Relaxed surfaces of Ba3Pd2 (P63/mmc)

Miller indices refer to the conventional cell with roughly a = 5.2 Å, c = 15.5 Å. A slab's termination, or an adsorbate's site, needn't be the most stable one. Unless it was free, the lattice is the bulk crystal's, which may come from another functional.

A (0001) slab with Cl added as an adsorbate (6 Ba, 1 Cl and 4 Pd atoms), relaxed in RPBE with the first 7 atoms held:
11
Lattice="5.2544 0 0 -2.6272 4.5504 0 0 0 29.5084" pbc="T T F"
Ba 0 3.034 6.448
Pd 2.627 1.517 7.965
Ba 0 0 9.358
Pd 2.627 1.517 10.848
Ba 0 3.034 12.15
Ba 2.627 1.517 14.859
Pd 0 3.034 16.16
Ba 0 0 17.82
Pd 0 3.034 18.988
Ba 2.627 1.517 21.098
Cl 0 0 22.193

A (0001) slab with Cl added as an adsorbate (6 Ba, 1 Cl and 4 Pd atoms), relaxed in RPBE with the first 7 atoms held:
11
Lattice="5.2544 0 0 -2.6272 4.5504 0 0 0 29.5084" pbc="T T F"
Ba 0 3.034 6.448
Pd 2.627 1.517 7.965
Ba 0 0 9.358
Pd 2.627 1.517 10.848
Ba 0 3.034 12.15
Ba 2.627 1.517 14.859
Pd 0 3.034 16.16
Ba 0 0 17.761
Pd 0 3.034 18.979
Ba 2.627 1.517 21.217
Cl 0 3.034 22.53

A (0001) slab (6 Ba and 4 Pd atoms), relaxed in RPBE with the first 7 atoms held:
10
Lattice="5.2544 0 0 -2.6272 4.5504 0 0 0 29.5084" pbc="T T F"
Ba 0 3.034 6.448
Pd 2.627 1.517 7.965
Ba 0 0 9.358
Pd 2.627 1.517 10.848
Ba 0 3.034 12.15
Ba 2.627 1.517 14.859
Pd 0 3.034 16.16
Ba 0 0 17.636
Pd 0 3.034 19.029
Ba 2.627 1.517 20.523
